Relaxed structures: Fm-3m ScS(100) on Fm-3m ScAs(100)

9 cells of ScS(100) on 8 of ScAs(100), with [01-1] along [001]; the film is strained by −0.9% and −0.9% in the plane and +0.5% along its normal. The learned potential PET-MAD placed the film on the substrate, for up to three pairs of terminations. DFT then relaxed up to 6 Å on each side of the interface, with the rest of the substrate held and the rest of the film rigid, and the same atoms of each slab alone.

The interface (40 As, 45 S and 85 Sc atoms), relaxed in r2SCAN+rVV10:
170
Lattice="7.7361 7.7361 0 -7.7361 7.7361 0 0 0 38.4" pbc="T T F"
As -1.932 1.936 6.943
As 1.936 1.936 6.943
As -5.8 5.804 6.943
As -1.932 5.804 6.943
As 1.936 5.804 6.943
As 5.804 5.804 6.943
As -1.932 9.672 6.943
As 1.936 9.672 6.943
Sc -0.002 0.005 7.123
Sc -3.87 3.873 7.123
Sc -0.002 3.873 7.123
Sc 3.866 3.873 7.123
Sc -3.87 7.741 7.123
Sc -0.002 7.741 7.123
Sc 3.866 7.741 7.123
Sc -0.002 11.609 7.123
Sc -1.934 1.936 9.741
Sc 1.934 1.936 9.741
Sc -5.802 5.804 9.741
Sc -1.934 5.804 9.741
Sc 1.934 5.804 9.741
Sc 5.802 5.804 9.741
Sc -1.934 9.672 9.741
Sc 1.934 9.672 9.741
As -0.001 0.001 9.762
As -3.869 3.869 9.762
As -0.001 3.869 9.762
As 3.867 3.869 9.762
As -3.869 7.737 9.762
As -0.001 7.737 9.762
As 3.867 7.737 9.762
As -0.001 11.605 9.762
Sc 0 0 12.48
As -1.934 1.934 12.48
As 1.934 1.934 12.48
Sc -3.868 3.868 12.48
Sc 0 3.868 12.48
Sc 3.868 3.868 12.48
As -5.802 5.802 12.48
As -1.934 5.802 12.48
As 1.934 5.802 12.48
As 5.802 5.802 12.48
Sc -3.868 7.736 12.48
Sc 0 7.736 12.48
Sc 3.868 7.736 12.48
As -1.934 9.67 12.48
As 1.934 9.67 12.48
Sc 0 11.604 12.48
As 0.002 0.001 15.201
As -3.865 3.865 15.191
As 0.002 3.863 15.194
Sc -1.954 5.796 15.199
Sc 1.956 5.795 15.199
As -3.865 7.731 15.193
As 0.002 7.734 15.192
As 3.871 7.731 15.194
Sc -5.798 9.644 15.195
Sc 5.805 9.648 15.194
Sc -1.936 9.685 15.195
Sc 1.941 9.689 15.196
As -3.865 11.602 15.193
As 0.002 11.596 15.199
Sc -1.907 13.536 15.19
Sc 1.916 13.537 15.187
Sc 0.005 3.872 17.766
Sc -3.869 7.733 17.806
Sc 0.005 7.72 17.754
Sc 3.878 7.735 17.797
Sc -3.854 11.592 17.796
Sc 3.865 11.595 17.801
Sc -7.732 7.739 17.871
Sc 0.005 11.588 17.855
As -5.794 9.638 18.043
As -1.89 13.534 17.987
As 1.906 13.534 17.97
As -1.964 5.792 18.067
As 1.969 5.791 18.071
As 5.805 9.645 18.052
As -1.935 9.682 18.057
As 1.946 9.689 18.052
S -0.07 0.518 20.863
Sc -2.604 5.716 20.898
Sc 2.457 5.715 20.891
S -0.072 10.902 20.879
Sc -0.084 13.45 20.91
S -2.689 3.162 20.988
S 2.53 3.161 21.005
S -0.072 5.703 21
Sc -5.28 8.33 20.987
S -2.689 8.257 20.971
S 2.53 8.259 20.99
Sc 5.137 8.331 21.015
Sc -2.6 10.811 21.015
Sc 2.454 10.814 20.982
Sc -0.086 3.068 21.127
S -5.21 5.702 21.094
S 5.052 5.701 21.08
Sc -0.087 8.34 21.153
Sc -0.075 0.547 23.536
Sc -0.076 10.865 23.541
Sc -2.663 3.128 23.58
S -0.075 3.127 23.631
Sc 2.514 3.128 23.585
Sc -5.223 5.703 23.62
S -2.651 5.706 23.585
Sc -0.075 5.704 23.577
S 2.501 5.706 23.587
Sc 5.074 5.703 23.614
S -5.235 8.284 23.592
Sc -2.663 8.286 23.573
S -0.074 8.282 23.64
Sc 2.513 8.285 23.579
S 5.086 8.284 23.6
S -2.651 10.863 23.603
S 2.501 10.862 23.594
S -0.075 13.442 23.562
S -0.075 0.548 26.2
S -2.654 3.127 26.2
Sc -0.075 3.127 26.2
S 2.503 3.127 26.2
S -5.232 5.705 26.2
Sc -2.654 5.705 26.2
S -0.075 5.705 26.2
Sc 2.503 5.705 26.2
S 5.082 5.705 26.2
Sc -5.232 8.284 26.2
S -2.654 8.284 26.2
Sc -0.075 8.284 26.2
S 2.503 8.284 26.2
Sc 5.082 8.284 26.2
Sc -2.654 10.863 26.2
S -0.075 10.863 26.2
Sc 2.503 10.863 26.2
Sc -0.075 13.441 26.2
S -0.078 3.121 28.746
S -2.656 5.7 28.746
S 2.501 5.7 28.746
S -5.235 8.278 28.746
S -0.078 8.278 28.746
S 5.08 8.278 28.746
S -2.656 10.857 28.746
S 2.501 10.857 28.746
S -0.078 13.436 28.746
Sc -0.076 0.543 28.834
Sc -2.655 3.121 28.834
Sc 2.503 3.121 28.834
Sc -5.234 5.7 28.834
Sc -0.076 5.7 28.834
Sc 5.081 5.7 28.834
Sc -2.655 8.279 28.834
Sc 2.502 8.279 28.834
Sc -0.076 10.857 28.834
Sc -0.079 3.123 31.21
Sc -2.657 5.702 31.21
Sc 2.5 5.702 31.21
Sc -5.236 8.281 31.21
Sc -0.079 8.281 31.21
Sc 5.079 8.281 31.21
Sc -2.657 10.859 31.21
Sc 2.5 10.859 31.21
Sc -0.079 13.438 31.21
S -0.079 0.544 31.531
S -2.657 3.123 31.531
S 2.5 3.123 31.531
S -5.236 5.701 31.531
S -0.079 5.701 31.531
S 5.079 5.701 31.531
S -2.657 8.28 31.531
S 2.5 8.28 31.531
S -0.079 10.859 31.531

The strained slab of Fm-3m ScS(100) alone (45 S and 45 Sc atoms), relaxed in r2SCAN+rVV10:
90
Lattice="7.7361 7.7361 0 -7.7361 7.7361 0 0 0 24" pbc="T T F"
S -0.066 0.539 6.628
S -2.644 3.118 6.628
S 2.513 3.118 6.628
S -5.223 5.696 6.628
S -0.066 5.696 6.629
S 5.092 5.696 6.629
S -2.644 8.275 6.629
S 2.513 8.275 6.629
S -0.065 10.854 6.628
Sc -0.065 3.118 6.992
Sc -2.644 5.696 6.992
Sc 2.513 5.696 6.992
Sc -5.223 8.275 6.992
Sc -0.066 8.275 6.992
Sc 5.091 8.275 6.992
Sc -2.644 10.854 6.992
Sc 2.513 10.854 6.992
Sc -0.065 13.432 6.992
Sc -0.065 0.539 9.328
Sc -2.643 3.118 9.328
Sc 2.514 3.118 9.328
Sc -5.222 5.695 9.328
Sc -0.064 5.695 9.328
Sc 5.093 5.696 9.328
Sc -2.643 8.275 9.328
Sc 2.514 8.275 9.328
Sc -0.064 10.854 9.328
S -0.065 3.117 9.461
S -2.643 5.697 9.461
S 2.514 5.697 9.461
S -5.222 8.275 9.461
S -0.065 8.275 9.461
S 5.093 8.275 9.461
S -2.643 10.853 9.461
S 2.514 10.854 9.461
S -0.065 13.433 9.461
S -0.064 0.542 12.005
S -2.643 3.12 12.005
Sc -0.064 3.12 12.005
S 2.515 3.12 12.005
S -5.221 5.699 12.005
Sc -2.643 5.699 12.005
S -0.064 5.699 12.005
Sc 2.515 5.699 12.005
S 5.093 5.699 12.005
Sc -5.221 8.278 12.005
S -2.643 8.278 12.005
Sc -0.064 8.278 12.005
S 2.515 8.278 12.005
Sc 5.093 8.278 12.005
Sc -2.643 10.857 12.005
S -0.064 10.857 12.005
Sc 2.515 10.857 12.005
Sc -0.064 13.435 12.005
Sc -0.065 0.536 14.639
Sc -2.644 3.115 14.639
S -0.066 3.115 14.551
Sc 2.514 3.115 14.639
Sc -5.222 5.694 14.639
S -2.645 5.693 14.551
Sc -0.065 5.694 14.639
S 2.512 5.693 14.551
Sc 5.092 5.694 14.639
S -5.224 8.272 14.551
Sc -2.644 8.272 14.639
S -0.066 8.272 14.551
Sc 2.514 8.272 14.639
S 5.091 8.272 14.551
S -2.645 10.851 14.551
Sc -0.065 10.851 14.639
S 2.512 10.851 14.551
S -0.066 13.429 14.551
Sc -0.067 3.117 17.015
Sc -2.646 5.696 17.015
Sc 2.511 5.696 17.015
Sc -5.225 8.274 17.015
Sc -0.067 8.274 17.015
Sc 5.09 8.274 17.015
Sc -2.646 10.853 17.015
Sc 2.511 10.853 17.015
Sc -0.067 13.432 17.015
S -0.067 0.538 17.336
S -2.646 3.116 17.336
S 2.511 3.116 17.336
S -5.225 5.695 17.336
S -0.067 5.695 17.336
S 5.09 5.695 17.336
S -2.646 8.274 17.336
S 2.511 8.274 17.336
S -0.067 10.852 17.336
